Relaxed structures: P212121 BaGeO3(001) on Fd-3m Si(110)

4 cells of BaGeO3(001) on 5 of Si(110), with [010] along [001]; the film is strained by +4.5% and −4.7% in the plane and +0.5% along its normal. The learned potential PET-MAD placed the film on the substrate, for up to three pairs of terminations. DFT then relaxed up to 6 Å on each side of the interface, with the rest of the substrate held and the rest of the film rigid, and the same atoms of each slab alone.

The strained slab of P212121 BaGeO3(001) alone (24 Ba, 24 Ge and 72 O atoms), relaxed in r2SCAN+rVV10:
120
Lattice="0 5.431 0 -19.2015 0 0 0 0 30.24" pbc="T T F"
O -18.717 1.914 6.49
O -13.918 1.914 6.489
O -9.115 1.913 6.49
O -4.317 1.914 6.49
Ba -16.203 0.406 6.966
Ba -11.403 0.406 6.966
Ba -6.603 0.406 6.966
Ba -1.802 0.406 6.966
O -18.705 4.746 7.598
O -13.904 4.746 7.598
O -9.104 4.746 7.597
O -4.303 4.747 7.598
Ge -18.397 3.058 7.7
Ge -13.596 3.058 7.7
Ge -8.796 3.058 7.7
Ge -3.996 3.058 7.7
O -16.586 3.05 8.027
O -11.786 3.049 8.027
O -2.185 3.049 8.027
O -6.985 3.051 8.028
O -18.981 2.57 9.361
O -14.181 2.57 9.361
O -9.381 2.57 9.361
O -4.58 2.571 9.361
Ge -15.971 2.492 9.63
Ge -11.171 2.492 9.63
Ge -6.37 2.492 9.63
Ge -1.57 2.492 9.63
O -16.285 0.794 9.674
O -11.484 0.794 9.675
O -6.684 0.795 9.674
O -1.883 0.794 9.675
Ba -18.593 5.177 10.443
Ba -13.792 5.177 10.443
Ba -8.992 5.177 10.443
Ba -4.191 5.178 10.443
O -16.334 3.511 10.958
O -11.534 3.511 10.958
O -6.734 3.512 10.958
O -1.933 3.512 10.958
O -18.76 0.822 12.84
O -13.959 0.822 12.84
O -9.159 0.822 12.84
O -4.359 0.822 12.84
Ba -16.436 2.447 13.342
Ba -11.636 2.447 13.342
Ba -6.836 2.447 13.342
Ba -2.035 2.447 13.342
O -18.766 3.501 14.017
O -13.965 3.501 14.017
O -9.165 3.501 14.017
O -4.365 3.501 14.017
Ge -19.076 5.188 14.149
Ge -14.276 5.188 14.149
Ge -9.476 5.188 14.149
Ge -4.675 5.188 14.149
O -16.063 5.257 14.479
O -11.263 5.257 14.479
O -6.462 5.257 14.479
O -1.662 5.257 14.479
O -18.464 0.305 15.762
O -13.663 0.305 15.762
O -8.863 0.305 15.762
O -4.063 0.305 15.762
Ge -16.677 0.372 16.092
Ge -11.877 0.372 16.092
Ge -7.076 0.372 16.092
Ge -2.276 0.372 16.092
O -16.364 2.058 16.227
O -11.564 2.058 16.227
O -6.763 2.058 16.227
O -1.963 2.058 16.227
Ba -18.834 3.114 16.899
Ba -14.034 3.114 16.899
Ba -9.234 3.114 16.899
Ba -4.433 3.114 16.899
O -16.361 4.737 17.4
O -11.561 4.737 17.4
O -6.761 4.737 17.4
O -1.96 4.737 17.4
O -18.744 2.046 19.28
O -13.944 2.046 19.28
O -9.143 2.046 19.28
O -4.343 2.046 19.28
Ba -16.206 0.378 19.797
Ba -11.406 0.378 19.797
Ba -6.605 0.378 19.797
Ba -1.805 0.378 19.797
Ge -18.379 3.062 20.611
Ge -13.578 3.062 20.611
Ge -8.778 3.062 20.611
Ge -3.978 3.062 20.611
O -18.692 4.761 20.561
O -13.892 4.761 20.561
O -9.091 4.761 20.561
O -4.291 4.761 20.561
O -16.589 2.982 20.875
O -11.789 2.982 20.875
O -6.989 2.982 20.875
O -2.188 2.982 20.875
O -18.993 2.507 22.213
O -14.192 2.507 22.213
O -9.392 2.507 22.213
O -4.592 2.507 22.213
Ge -16.002 2.51 22.544
Ge -11.202 2.51 22.544
Ge -6.401 2.51 22.544
Ge -1.601 2.51 22.544
O -16.313 0.825 22.665
O -11.513 0.825 22.665
O -6.713 0.825 22.665
O -1.912 0.825 22.665
Ba -18.61 5.143 23.282
Ba -13.81 5.143 23.282
Ba -9.01 5.143 23.282
Ba -4.209 5.143 23.282
O -16.318 3.675 23.735
O -11.518 3.675 23.735
O -6.718 3.675 23.735
O -1.917 3.675 23.735
